Relaxed crystal structures

Ca2CuZn2As3 (P63/mmc), relaxed in HSE06:
{"group": "P6_3/mmc", "cell": {"a": 4.189, "c": 21.846}, "sites": [["Ca", "4e", 0, 0, 0.1597], ["Cu", "2c", "1/3", "2/3", 0.25], ["Zn", "4f", "1/3", "2/3", 0.542], ["As", "2d", "1/3", "2/3", 0.75], ["As", "4f", "1/3", "2/3", 0.0774]]}

Sr2CuZn2As3 (P63/mmc), relaxed in HSE06:
{"group": "P6_3/mmc", "cell": {"a": 4.263, "c": 22.995}, "sites": [["Sr", "4e", 0, 0, 0.1576], ["Cu", "2c", "1/3", "2/3", 0.25], ["Zn", "4f", "1/3", "2/3", 0.5406], ["As", "2d", "1/3", "2/3", 0.75], ["As", "4f", "1/3", "2/3", 0.0725]]}

Ca2CuZn2SbAs2 (P63/mmc), relaxed in HSE06:
{"group": "P6_3/mmc", "cell": {"a": 4.327, "c": 22.028}, "sites": [["Ca", "4e", 0, 0, 0.1531], ["Cu", "2c", "1/3", "2/3", 0.25], ["Zn", "4f", "1/3", "2/3", 0.5416], ["Sb", "2d", "1/3", "2/3", 0.75], ["As", "4f", "1/3", "2/3", 0.0753]]}

Ba2CuZn2As3 (P63/mmc), relaxed in HSE06:
{"group": "P6_3/mmc", "cell": {"a": 4.34, "c": 24.258}, "sites": [["Ba", "4e", 0, 0, 0.1554], ["Cu", "2c", "1/3", "2/3", 0.25], ["Zn", "4f", "1/3", "2/3", 0.5387], ["As", "2d", "1/3", "2/3", 0.75], ["As", "4f", "1/3", "2/3", 0.0681]]}

Ba2CuZn2Sb3 (P63/mmc), relaxed in HSE06:
{"group": "P6_3/mmc", "cell": {"a": 4.628, "c": 25.342}, "sites": [["Ba", "4e", 0, 0, 0.1557], ["Cu", "2c", "1/3", "2/3", 0.25], ["Zn", "4f", "1/3", "2/3", 0.5412], ["Sb", "2d", "1/3", "2/3", 0.75], ["Sb", "4f", "1/3", "2/3", 0.0686]]}

Ca2CuZn2Sb3 (P63/mmc), no spin, relaxed in HSE06:
{"group": "P6_3/mmc", "cell": {"a": 4.475, "c": 23.023}, "sites": [["Ca", "4e", 0, 0, 0.1614], ["Cu", "2c", "1/3", "2/3", 0.25], ["Zn", "4f", "1/3", "2/3", 0.5428], ["Sb", "2d", "1/3", "2/3", 0.75], ["Sb", "4f", "1/3", "2/3", 0.0785]]}

Ca2CuZn2Sb3 (P63/mmc), relaxed in HSE06:
{"group": "P6_3/mmc", "cell": {"a": 4.475, "c": 23.026}, "sites": [["Ca", "4e", 0, 0, 0.1614], ["Cu", "2c", "1/3", "2/3", 0.25], ["Zn", "4f", "1/3", "2/3", 0.5427], ["Sb", "2d", "1/3", "2/3", 0.75], ["Sb", "4f", "1/3", "2/3", 0.0785]]}

Ca2CuZn2Sb3 (P63mc), relaxed in HSE06:
{"group": "P6_3mc", "cell": {"a": 4.546, "c": 22.644}, "sites": [["Ca", "2a", 0, 0, 0.156], ["Ca", "2a", 0, 0, 0.354], ["Zn", "2b", "1/3", "2/3", 0.2878], ["Cu", "2b", "1/3", "2/3", 0.5825], ["Zn", "2b", "1/3", "2/3", 0.9624], ["Sb", "2b", "1/3", "2/3", 0.7529], ["Sb", "2b", "1/3", "2/3", 0.0781], ["Sb", "2b", "1/3", "2/3", 0.422]]}

Ca2CuZn2Sb3 (P-3m1), relaxed in HSE06:
{"group": "P-3m1", "cell": {"a": 4.475, "c": 23.036}, "sites": [["Ca", "1a", 0, 0, 0], ["Ca", "1b", 0, 0, 0.5], ["Ca", "2c", 0, 0, 0.3226], ["Cu", "2d", "1/3", "2/3", 0.5907], ["Zn", "2d", "1/3", "2/3", 0.8813], ["Zn", "2d", "1/3", "2/3", 0.2041], ["Sb", "2d", "1/3", "2/3", 0.083], ["Sb", "2d", "1/3", "2/3", 0.76], ["Sb", "2d", "1/3", "2/3", 0.4115]]}
